Relaxed structures from a DFT study of an adlayer of N(CH3)2 on Al/Sc-terminated Al3Sc(111)

They can include metastable forms and reference structures, such as a clean host or a free molecule. Learned potentials proposed many of the starting structures, and made any amorphous part.

A slab (Al48C16H48N8Sc16), relaxed in rev-vdW-DF2 with the first 32 atoms held:
136
Lattice="11.5808 0 0 -5.7904 10.0292 0 0 0 25" pbc="T T F"
Sc 0 0 6
Al 2.895 0 6
Sc 5.79 0 6
Al 8.686 0 6
Al -1.448 2.507 6
Al 1.448 2.507 6
Al 4.343 2.507 6
Al 7.238 2.507 6
Sc -2.895 5.015 6
Al 0 5.015 6
Sc 2.895 5.015 6
Al 5.79 5.015 6
Al -4.343 7.522 6
Al -1.448 7.522 6
Al 1.448 7.522 6
Al 4.343 7.522 6
Al 1.448 0.836 8.364
Al 4.343 0.836 8.364
Al 7.238 0.836 8.364
Al 10.133 0.836 8.364
Sc 0 3.343 8.364
Al 2.895 3.343 8.364
Sc 5.79 3.343 8.364
Al 8.686 3.343 8.364
Al -1.448 5.85 8.364
Al 1.448 5.85 8.364
Al 4.343 5.85 8.364
Al 7.238 5.85 8.364
Sc -2.895 8.358 8.364
Al 0 8.358 8.364
Sc 2.895 8.358 8.364
Al 5.79 8.358 8.364
Al 7.246 4.251 10.628
Sc 2.932 1.678 10.695
Al 4.317 4.238 10.686
Sc 0.044 6.701 10.702
Sc 5.81 6.721 10.703
Al 1.425 9.266 10.734
Al 4.362 9.256 10.705
Sc 8.697 1.716 10.773
Al -1.467 4.224 10.78
Al 1.495 4.198 10.825
Al -4.367 9.235 10.755
Al -1.398 9.218 10.841
Al 0.011 1.694 10.916
Al -2.879 6.714 10.929
Al 5.818 1.748 11.009
Al 2.922 6.74 10.986
Al 7.544 3.282 13.013
Al -0.196 4.997 13.046
Al 5.376 5.092 13.018
Al 4.559 7.946 13.011
Al -3.146 10.002 13.042
Al 1.471 2.504 13.111
Al -1.41 7.525 13.113
Al 2.692 9.997 13.069
Al 4.2 2.633 13.18
Al 1.352 7.59 13.242
Al -1.449 2.626 13.335
Al -4.356 7.611 13.3
Sc -0.258 9.858 14.573
Sc 2.596 4.824 14.679
Sc -0.038 0.174 14.771
N 4.693 1.813 14.898
Sc -2.763 5.295 14.912
N 1.743 6.786 15.012
H 6.8 1.546 15.127
N 10.413 2.007 15.192
N 7.476 6.969 15.165
H 6.263 3.197 15.258
H 3.839 6.496 15.308
H 8.651 0.89 15.413
H 5.738 5.818 15.373
H 3.326 8.149 15.37
C 5.949 2.171 15.525
H 2.71 1.997 15.629
H 0.665 2.985 15.642
H -0.225 7.058 15.745
C 2.986 7.141 15.665
H 3.385 0.366 15.757
C 3.635 1.441 15.841
H 0.363 5.383 15.849
H -2.177 7.656 15.774
C 9.203 1.68 15.942
C 0.664 6.442 15.945
C 6.27 6.617 15.909
H -3.458 8.858 15.908
H 8.541 2.553 16.041
H 5.595 7.479 16.01
C -3.247 7.786 16.03
C -0.327 2.812 16.085
H 4.753 4.375 16.131
H 1.889 9.44 16.085
H -0.804 3.782 16.299
H 5.932 2.041 16.616
N -0.157 9.412 16.57
N 2.716 4.347 16.663
H 2.937 7.043 16.758
N 5.876 9.827 16.796
H 3.941 1.635 16.878
N -2.726 4.962 16.945
H 6.524 6.259 16.918
H 9.453 1.324 16.954
H -0.197 2.287 17.044
H 7.019 3.909 16.963
C 4.112 4.382 17.03
H 0.982 6.606 16.983
H 3.95 8.976 17.006
C 1.229 9.454 16.969
H -3.395 7.51 17.083
H 1.882 0.85 17.192
H -1.072 6.167 17.499
H 7.263 0.337 17.563
H 4.412 3.505 17.644
C 7.817 4.231 17.643
H 4.373 5.286 17.627
H 1.512 8.586 17.602
C 4.838 9.214 17.599
H -2.032 9.307 17.555
C 1.115 0.261 17.703
H 0.856 4.268 17.675
C -0.96 9.319 17.767
C 1.931 4.237 17.871
C -1.818 5.496 17.939
H 5.181 8.273 18.088
H 8.207 3.324 18.157
H -4.172 9.449 18.23
H -0.719 8.399 18.343
H 2.15 3.29 18.412
H 7.339 4.854 18.431
H 4.508 9.887 18.421
H 5.027 0.142 18.459
H 0.691 0.91 18.502
H -1.274 4.692 18.484
H 2.164 5.06 18.586
H -2.362 6.08 18.714

A slab (Al48C16H48N8Sc16), relaxed in rev-vdW-DF2 with the first 32 atoms held:
136
Lattice="11.5808 0 0 -5.7904 10.0292 0 0 0 25" pbc="T T F"
Sc 0 0 6
Al 2.895 0 6
Sc 5.79 0 6
Al 8.686 0 6
Al -1.448 2.507 6
Al 1.448 2.507 6
Al 4.343 2.507 6
Al 7.238 2.507 6
Sc -2.895 5.015 6
Al 0 5.015 6
Sc 2.895 5.015 6
Al 5.79 5.015 6
Al -4.343 7.522 6
Al -1.448 7.522 6
Al 1.448 7.522 6
Al 4.343 7.522 6
Al 1.448 0.836 8.364
Al 4.343 0.836 8.364
Al 7.238 0.836 8.364
Al 10.133 0.836 8.364
Sc 0 3.343 8.364
Al 2.895 3.343 8.364
Sc 5.79 3.343 8.364
Al 8.686 3.343 8.364
Al -1.448 5.85 8.364
Al 1.448 5.85 8.364
Al 4.343 5.85 8.364
Al 7.238 5.85 8.364
Sc -2.895 8.358 8.364
Al 0 8.358 8.364
Sc 2.895 8.358 8.364
Al 5.79 8.358 8.364
Sc 2.87 1.7 10.684
Sc 8.641 1.691 10.701
Al 7.192 4.181 10.706
Sc -0.034 6.704 10.711
Al -1.417 9.237 10.68
Al -4.37 9.277 10.697
Al -1.485 4.201 10.81
Al 1.448 4.219 10.762
Al 4.283 4.22 10.842
Sc 5.793 6.714 10.75
Al 1.405 9.222 10.787
Al 4.349 9.255 10.757
Al -0.007 1.697 10.896
Al 2.904 6.699 10.95
Al -2.889 6.754 10.872
Al 5.768 1.688 10.989
Al 3.265 0.021 12.957
Al 7.345 5.475 12.99
Al -4.536 8.114 13.046
Al 2.967 10.023 13.044
Al -1.452 2.594 13.067
Al 0.127 4.979 13.054
Al 1.344 7.715 13.107
Al 4.247 2.589 13.155
Al 4.362 7.723 13.164
Al 1.473 2.598 13.255
Al 7.436 2.694 13.272
Al -1.385 7.579 13.292
Sc 2.808 5.167 14.496
Sc 11.377 0.209 14.716
Sc 5.971 0.254 14.668
H 4.993 4.921 14.908
N 4.123 6.862 14.88
N 1.102 1.901 15.077
N 7.153 2.064 15.126
Sc -2.175 4.938 15.079
H 6.141 6.221 15.124
N -1.646 7.017 15.183
H 3.081 1.19 15.387
C 5.103 5.934 15.395
H -3.506 7.934 15.436
H -3.908 9.961 15.356
H 8.926 0.943 15.471
H 5.339 3.06 15.484
C 2.041 0.99 15.704
H 0.395 7.298 15.726
H 2.261 7.368 15.737
H -0.735 2.696 15.779
H -0.123 5.635 15.792
H 3.457 8.671 15.789
C 6.334 2.972 15.934
C 3.335 7.582 15.881
C 8.272 1.667 15.983
C 0.343 2.71 16.039
H 3.533 3.117 16.039
H 6.78 3.978 15.978
C -0.477 6.679 15.992
C -2.541 7.878 15.955
H 0.694 3.755 16.05
H -2.124 8.892 16.05
H 6.332 8.136 16.162
H 8.868 2.544 16.292
N 2.498 4.884 16.513
H 5.022 5.794 16.482
N 5.272 9.875 16.703
N -0.069 9.961 16.691
H 1.965 0.987 16.799
H 7.888 1.197 16.901
C 3.209 3.696 16.921
H 7.198 5.857 16.94
H 3.613 7.277 16.896
H 4.152 1.311 17.025
H 0.442 2.29 17.047
H 6.234 2.596 16.963
H -2.698 7.473 16.965
H 1.657 8.768 16.961
N -2.561 4.788 17.096
H -0.7 6.769 17.063
C 6.015 8.69 17.064
H 2.58 3.026 17.545
H 4.113 3.932 17.529
H 1.478 6.459 17.511
C 0.841 9.216 17.536
C 4.763 0.582 17.562
H 10.011 1.386 17.705
C 7.825 5.353 17.689
C 2.002 5.521 17.714
H 5.415 7.983 17.675
H -4.651 8.923 17.656
H -0.752 3.928 17.786
C 10.519 0.437 17.903
H 0.325 8.404 18.095
H -1.715 9.883 18.051
C -1.714 4.295 18.161
H 7.195 4.583 18.189
H 1.304 4.854 18.263
H 1.305 9.867 18.311
H 5.271 1.128 18.389
H 2.828 5.748 18.427
H 3.999 9.787 18.397
H -3.51 6.109 18.468
H -0.267 0.636 18.658
H 9.387 3.466 18.728
H -1.491 5.092 18.906

A slab (Al48C16H48N8Sc16), relaxed in rev-vdW-DF2 with the first 32 atoms held:
136
Lattice="11.5808 0 0 -5.7904 10.0292 0 0 0 25" pbc="T T F"
Sc 0 0 6
Al 2.895 0 6
Sc 5.79 0 6
Al 8.686 0 6
Al -1.448 2.507 6
Al 1.448 2.507 6
Al 4.343 2.507 6
Al 7.238 2.507 6
Sc -2.895 5.015 6
Al 0 5.015 6
Sc 2.895 5.015 6
Al 5.79 5.015 6
Al -4.343 7.522 6
Al -1.448 7.522 6
Al 1.448 7.522 6
Al 4.343 7.522 6
Al 1.448 0.836 8.364
Al 4.343 0.836 8.364
Al 7.238 0.836 8.364
Al 10.133 0.836 8.364
Sc 0 3.343 8.364
Al 2.895 3.343 8.364
Sc 5.79 3.343 8.364
Al 8.686 3.343 8.364
Al -1.448 5.85 8.364
Al 1.448 5.85 8.364
Al 4.343 5.85 8.364
Al 7.238 5.85 8.364
Sc -2.895 8.358 8.364
Al 0 8.358 8.364
Sc 2.895 8.358 8.364
Al 5.79 8.358 8.364
Sc 8.656 1.686 10.711
Al 7.271 4.219 10.677
Al 4.318 4.261 10.696
Sc -0.041 6.702 10.702
Sc 5.77 6.711 10.684
Al -1.494 9.191 10.708
Sc 2.902 1.697 10.752
Al -1.488 4.205 10.788
Al 1.456 4.237 10.758
Al -4.4 9.232 10.845
Al 1.411 9.214 10.813
Al 4.346 9.23 10.761
Al 5.801 1.739 10.861
Al 2.892 6.709 10.895
Al 0.013 1.682 10.952
Al -2.913 6.698 10.984
Al 4.488 0.463 12.987
Al 4.149 3.102 13.044
Al 0.075 5.005 13.047
Al 6.17 5.027 12.955
Al -1.548 2.696 13.108
Al 1.449 7.605 13.069
Al 3.031 9.987 13.054
Al 1.47 2.707 13.166
Al 4.378 7.601 13.248
Al 7.157 7.59 13.154
Al 7.299 2.55 13.289
Al -1.243 7.702 13.275
Sc -0.071 0.129 14.475
Sc 2.696 5.23 14.721
Sc -2.699 5.256 14.675
N 1.236 1.827 14.873
H -3.659 9.93 14.871
H 3.263 1.21 15.113
N 4.018 6.911 15.072
N -1.524 7.07 15.131
Sc 0.739 9.945 15.086
N 7.046 1.999 15.184
C 2.229 0.905 15.375
H 5.179 2.902 15.443
H 4.779 4.934 15.351
H 5.99 6.181 15.378
H 0.238 5.934 15.484
H -3.329 8.085 15.477
H 9.086 2.295 15.726
H -0.614 2.369 15.728
C 4.948 5.99 15.698
H 8.579 0.629 15.787
H 0.621 3.634 15.828
H 2.165 7.642 15.811
C 0.464 2.546 15.887
C -2.341 7.979 15.94
C 8.218 1.669 15.991
C 6.15 2.861 15.953
H 6.559 3.88 16.032
C -0.404 6.674 15.988
C 3.248 7.711 16.033
H 6.455 8.098 16.035
H 3.552 8.77 16.001
H -1.881 8.977 16.005
H 3.429 3.12 16.165
H 0.204 7.55 16.276
H 2.147 0.747 16.46
N 5.41 9.864 16.49
N 2.388 4.87 16.709
N 8.647 4.922 16.698
H 4.875 5.989 16.793
H 4.324 0.853 16.938
H 0.725 2.205 16.895
H -0.787 6.227 16.917
C 6.127 8.683 16.91
H 6.007 2.468 16.97
H -1.183 3.765 16.968
H 7.05 6.269 17.031
H -2.462 7.591 16.963
H 7.996 1.757 17.062
C 3.121 3.677 17.068
H 3.4 7.332 17.051
N 0.345 9.798 17.101
H 10.17 1.41 17.48
C -2.01 4.192 17.542
H 5.503 8.016 17.542
H -4.552 8.93 17.516
C 7.677 5.555 17.57
C 4.944 0.346 17.69
C 10.691 0.47 17.686
H 2.515 2.977 17.681
H 4.04 3.901 17.656
H 1.354 6.42 17.714
H 2.139 8.91 17.795
C 1.862 5.471 17.912
H 9.071 3.367 18.095
H 7.005 4.814 18.062
C 1.183 9.296 18.169
H -1.485 9.611 18.189
H 4.196 9.832 18.228
H -1.562 4.849 18.321
H -0.072 0.695 18.408
H 1.137 4.796 18.419
H -3.406 6.114 18.393
H 5.195 1.101 18.468
H 2.667 5.672 18.656
H 0.689 8.479 18.739
H 7.211 0.064 18.909

A slab (Al48C16H48N8Sc16), relaxed in rev-vdW-DF2 with the first 32 atoms held:
136
Lattice="11.5808 0 0 -5.7904 10.0292 0 0 0 25" pbc="T T F"
Sc 0 0 6
Al 2.895 0 6
Sc 5.79 0 6
Al 8.686 0 6
Al -1.448 2.507 6
Al 1.448 2.507 6
Al 4.343 2.507 6
Al 7.238 2.507 6
Sc -2.895 5.015 6
Al 0 5.015 6
Sc 2.895 5.015 6
Al 5.79 5.015 6
Al -4.343 7.522 6
Al -1.448 7.522 6
Al 1.448 7.522 6
Al 4.343 7.522 6
Al 1.448 0.836 8.364
Al 4.343 0.836 8.364
Al 7.238 0.836 8.364
Al 10.133 0.836 8.364
Sc 0 3.343 8.364
Al 2.895 3.343 8.364
Sc 5.79 3.343 8.364
Al 8.686 3.343 8.364
Al -1.448 5.85 8.364
Al 1.448 5.85 8.364
Al 4.343 5.85 8.364
Al 7.238 5.85 8.364
Sc -2.895 8.358 8.364
Al 0 8.358 8.364
Sc 2.895 8.358 8.364
Al 5.79 8.358 8.364
Al 7.24 4.249 10.625
Sc 2.938 1.679 10.695
Al 4.318 4.242 10.686
Sc 0.051 6.702 10.702
Sc 5.815 6.724 10.7
Al 1.427 9.27 10.736
Al 4.364 9.257 10.7
Sc 8.702 1.719 10.776
Al -1.465 4.227 10.784
Al 1.5 4.198 10.825
Al -4.364 9.236 10.761
Al -1.394 9.216 10.84
Al 0.018 1.696 10.918
Al -2.872 6.715 10.928
Al 5.824 1.747 10.999
Al 2.929 6.744 10.993
Al 7.594 3.317 13.011
Al -0.18 4.998 13.046
Al 5.406 5.087 13.013
Al 4.591 7.963 13.007
Al -3.126 9.997 13.044
Al 1.487 2.5 13.112
Al -1.394 7.524 13.114
Al 2.712 9.994 13.067
Al 4.217 2.628 13.17
Al 1.362 7.589 13.246
Al -1.418 2.617 13.338
Al -4.33 7.6 13.3
Sc -0.238 9.862 14.569
Sc 2.628 4.822 14.659
Sc 0.002 0.17 14.779
N 4.724 1.819 14.888
Sc -2.723 5.307 14.929
N 1.764 6.777 15.012
H 6.832 1.543 15.101
N -1.137 1.999 15.194
H 6.302 3.197 15.231
N 7.499 6.967 15.169
H 3.866 6.509 15.271
H 8.672 0.896 15.405
H 5.765 5.817 15.377
H 3.339 8.157 15.368
C 5.986 2.173 15.504
H 2.747 2.001 15.632
H 0.694 2.981 15.642
C 3.013 7.14 15.651
H 3.423 0.369 15.754
C 3.674 1.445 15.837
H 0.31 5.436 15.815
H -0.158 7.156 15.831
H -2.139 7.599 15.799
C 9.235 1.669 15.946
C 6.292 6.62 15.911
H -3.374 8.85 15.872
C 0.687 6.465 15.96
H 5.614 7.481 16.001
C -3.21 7.774 16.03
H 8.584 2.548 16.067
C -0.299 2.808 16.085
H 4.779 4.371 16.105
H 1.924 9.443 16.089
H -0.777 3.78 16.293
H 5.977 2.047 16.595
N 2.745 4.345 16.642
N -0.124 9.423 16.568
H 2.981 7.027 16.743
N -5.653 9.821 16.803
H 9.487 1.291 16.948
H 3.987 1.635 16.872
H 6.54 6.27 16.924
H -0.171 2.289 17.047
H 7.04 3.926 16.953
C 4.141 4.381 17.006
N -2.696 4.962 16.959
H 1.048 6.547 16.994
H 4.015 8.939 17.017
C 1.262 9.454 16.97
H -3.386 7.533 17.087
H 1.923 0.865 17.19
H -1.03 6.142 17.527
H 7.299 0.331 17.571
H 4.442 3.506 17.622
C 7.833 4.238 17.643
H 4.404 5.286 17.599
H 1.538 8.58 17.598
C 4.896 9.201 17.61
H -2 9.318 17.553
C 1.162 0.27 17.706
H 0.887 4.262 17.657
C -0.927 9.32 17.765
C 1.962 4.236 17.852
C -1.791 5.484 17.961
H 5.254 8.272 18.112
H 8.21 3.325 18.157
H -4.114 9.466 18.235
H -0.692 8.392 18.329
H 2.187 3.291 18.394
H 7.352 4.862 18.43
H 4.552 9.878 18.423
H 5.064 0.134 18.467
H 0.734 0.919 18.503
H -1.266 4.673 18.513
H 2.194 5.061 18.564
H -2.334 6.079 18.729

A slab (Al48C16H48N8Sc16), relaxed in rev-vdW-DF2 with the first 32 atoms held:
136
Lattice="11.5808 0 0 -5.7904 10.0292 0 0 0 25" pbc="T T F"
Sc 0 0 6
Al 2.895 0 6
Sc 5.79 0 6
Al 8.686 0 6
Al -1.448 2.507 6
Al 1.448 2.507 6
Al 4.343 2.507 6
Al 7.238 2.507 6
Sc -2.895 5.015 6
Al 0 5.015 6
Sc 2.895 5.015 6
Al 5.79 5.015 6
Al -4.343 7.522 6
Al -1.448 7.522 6
Al 1.448 7.522 6
Al 4.343 7.522 6
Al 1.448 0.836 8.364
Al 4.343 0.836 8.364
Al 7.238 0.836 8.364
Al 10.133 0.836 8.364
Sc 0 3.343 8.364
Al 2.895 3.343 8.364
Sc 5.79 3.343 8.364
Al 8.686 3.343 8.364
Al -1.448 5.85 8.364
Al 1.448 5.85 8.364
Al 4.343 5.85 8.364
Al 7.238 5.85 8.364
Sc -2.895 8.358 8.364
Al 0 8.358 8.364
Sc 2.895 8.358 8.364
Al 5.79 8.358 8.364
Sc 2.928 1.691 10.704
Sc 8.719 1.691 10.704
Sc 0.033 6.706 10.704
Sc 5.824 6.705 10.704
Al -1.446 4.222 10.752
Al 1.493 4.225 10.758
Al 4.344 4.222 10.751
Al 7.283 4.224 10.759
Al -4.341 9.237 10.751
Al -1.402 9.239 10.758
Al 1.449 9.237 10.752
Al 4.388 9.239 10.758
Al 0.016 1.69 10.941
Al 5.806 1.69 10.941
Al -2.879 6.705 10.941
Al 2.911 6.705 10.941
Al 1.508 2.723 13.035
Al 7.299 2.72 13.037
Al -1.387 7.737 13.035
Al 4.404 7.736 13.036
Al 2.612 0.033 13.076
Al 8.404 0.033 13.076
Al -0.283 5.048 13.077
Al 5.507 5.047 13.076
Al 4.231 2.663 13.281
Al 10.024 2.662 13.281
Al 1.337 7.678 13.28
Al 7.127 7.677 13.281
Sc 5.515 0.047 14.634
Sc 11.304 0.047 14.635
Sc 2.616 5.065 14.635
Sc 8.408 5.06 14.633
N 4.59 1.957 15.089
N 10.386 1.96 15.09
N 1.697 6.978 15.089
N 7.487 6.972 15.088
H 0.896 1.771 15.49
H 6.681 1.773 15.492
H -2.002 6.783 15.488
H 3.788 6.788 15.491
H 2.93 0.78 15.599
H 8.747 0.756 15.615
H 0.31 3.401 15.568
H 6.092 3.402 15.569
H 0.057 5.775 15.615
H 5.84 5.779 15.61
H -2.587 8.413 15.566
H 3.203 8.418 15.567
C 0.001 2.369 15.807
C 5.784 2.37 15.807
C -2.898 7.382 15.805
C 2.892 7.387 15.806
C 3.453 1.672 15.973
C 9.251 1.666 15.974
H 2.737 2.507 16.001
H 8.518 2.486 15.984
C 0.562 6.684 15.974
C 6.352 6.682 15.974
H -0.17 7.505 15.984
H 5.627 7.508 15.991
H -1.201 4.637 16.196
H 4.59 4.641 16.201
H -4.09 9.65 16.205
H 1.696 9.657 16.2
N 2.535 4.561 16.621
N 8.327 4.552 16.618
N -0.358 9.569 16.619
N 5.436 9.57 16.621
H -0.11 2.24 16.891
H 5.672 2.24 16.891
H -3.008 7.252 16.889
H 2.781 7.259 16.891
H 3.798 1.467 16.993
H 9.594 1.486 16.999
H 0.906 6.505 16.999
H 6.697 6.493 16.996
C -1.885 4.593 17.063
C 3.904 4.6 17.068
C -4.777 9.609 17.07
C 1.011 9.613 17.066
H 0.627 4.362 17.517
H 6.42 4.353 17.517
H -2.265 9.365 17.515
H 3.527 9.372 17.517
H -1.604 3.689 17.642
H 4.182 3.694 17.647
H 1.292 8.709 17.646
H 1.234 0.46 17.718
H 7.019 0.465 17.713
H -1.665 5.474 17.711
H 4.126 5.48 17.715
H -4.5 8.704 17.65
C 1.691 4.324 17.767
C 7.484 4.314 17.766
C -1.201 9.329 17.765
C 4.591 9.333 17.767
H 1.899 3.328 18.222
H 7.693 3.318 18.22
H -0.991 8.333 18.219
H 4.798 8.338 18.223
H 4.769 0.047 18.571
H 10.563 0.052 18.573
H 1.873 5.072 18.573
H 7.667 5.062 18.571

A slab (Al48C16H48N8Sc16), relaxed in rev-vdW-DF2 with the first 32 atoms held:
136
Lattice="11.5808 0 0 -5.7904 10.0292 0 0 0 25" pbc="T T F"
Sc 0 0 6
Al 2.895 0 6
Sc 5.79 0 6
Al 8.686 0 6
Al -1.448 2.507 6
Al 1.448 2.507 6
Al 4.343 2.507 6
Al 7.238 2.507 6
Sc -2.895 5.015 6
Al 0 5.015 6
Sc 2.895 5.015 6
Al 5.79 5.015 6
Al -4.343 7.522 6
Al -1.448 7.522 6
Al 1.448 7.522 6
Al 4.343 7.522 6
Al 1.448 0.836 8.364
Al 4.343 0.836 8.364
Al 7.238 0.836 8.364
Al 10.133 0.836 8.364
Sc 0 3.343 8.364
Al 2.895 3.343 8.364
Sc 5.79 3.343 8.364
Al 8.686 3.343 8.364
Al -1.448 5.85 8.364
Al 1.448 5.85 8.364
Al 4.343 5.85 8.364
Al 7.238 5.85 8.364
Sc -2.895 8.358 8.364
Al 0 8.358 8.364
Sc 2.895 8.358 8.364
Al 5.79 8.358 8.364
Al 0.005 1.646 10.686
Al 5.787 1.699 10.745
Al -1.434 4.168 10.737
Al 4.317 4.204 10.685
Al -2.89 6.66 10.687
Al 2.892 6.713 10.745
Al -4.329 9.183 10.737
Al 1.422 9.219 10.685
Sc 2.889 1.676 10.791
Sc 8.681 1.666 10.774
Al 1.409 4.166 10.765
Al 7.199 4.155 10.776
Sc -0.007 6.691 10.792
Sc 5.786 6.681 10.774
Al -1.486 9.181 10.766
Al 4.304 9.169 10.775
Al 4.511 2.531 13.045
Al -1.38 2.644 13.039
Al 1.618 7.547 13.044
Al -4.275 7.658 13.04
Sc 0.042 0.018 13.074
Sc 5.816 0.039 13.076
Sc -2.854 5.032 13.075
Sc 2.92 5.054 13.078
Al 1.384 2.567 13.157
Al 5.799 4.961 13.16
Al -1.513 7.582 13.158
Al 2.905 9.976 13.159
Al 3.02 0.626 14.497
Al 7.804 2.335 14.503
Al 0.128 5.644 14.496
Al 4.908 7.35 14.502
N 1.389 3.968 14.727
N 7 4.269 14.738
N -1.509 8.98 14.728
N 4.106 9.285 14.737
H 6.182 0.016 15.112
H 0.201 0.343 15.114
H 3.297 5.023 15.11
H -2.698 5.361 15.115
H -0.423 3.012 15.281
H 5.257 3.195 15.297
H -3.317 8.018 15.284
H 2.364 8.21 15.296
C 10.731 0.212 15.493
C 2.631 4.203 15.497
C 7.834 5.225 15.497
C -0.266 9.218 15.495
H 10.235 1.187 15.554
H 3.202 3.274 15.587
H 7.335 6.197 15.564
H 0.312 8.292 15.577
C 0.569 3.188 15.704
C 5.916 3.958 15.718
C -2.326 8.2 15.707
C 3.022 8.975 15.717
H 1.057 2.233 15.906
H 5.344 4.864 15.922
H -1.835 7.248 15.913
H 2.448 9.881 15.919
N 3.023 1.076 16.353
H 5.038 1.681 16.366
N 8.201 2.108 16.359
H -1.844 3.545 16.353
N 0.132 6.091 16.353
H 2.145 6.701 16.367
N 5.306 7.125 16.358
H -4.741 8.565 16.352
H 2.372 4.546 16.506
H 7.987 4.848 16.516
H -0.522 9.552 16.508
H 5.089 9.87 16.515
H 0.473 3.758 16.64
H -2.426 8.773 16.642
H 6.36 3.583 16.652
H 3.466 8.601 16.651
H 1.067 0.516 16.97
H 6.747 0.691 16.99
C 4.189 1.578 17.044
C 9.226 2.866 17.039
H -1.823 5.523 16.967
H 3.854 5.706 16.991
C 1.295 6.598 17.044
C 6.329 7.886 17.038
C 2.022 0.849 17.376
C 7.51 1.359 17.389
C -0.869 5.858 17.375
C 4.617 6.376 17.389
H 9.997 2.21 17.511
H 4.006 2.572 17.519
H 7.1 7.232 17.512
H 1.109 7.592 17.517
H 4.496 0.906 17.878
H 8.807 3.474 17.873
H 1.603 5.929 17.88
H 5.908 8.495 17.872
H 8.216 0.739 17.986
H 1.829 1.769 17.971
H 5.323 5.757 17.987
H -1.067 6.776 17.972
H 2.353 0.076 18.108
H 7.006 2.035 18.118
H -0.536 5.085 18.106
H 4.111 7.051 18.118
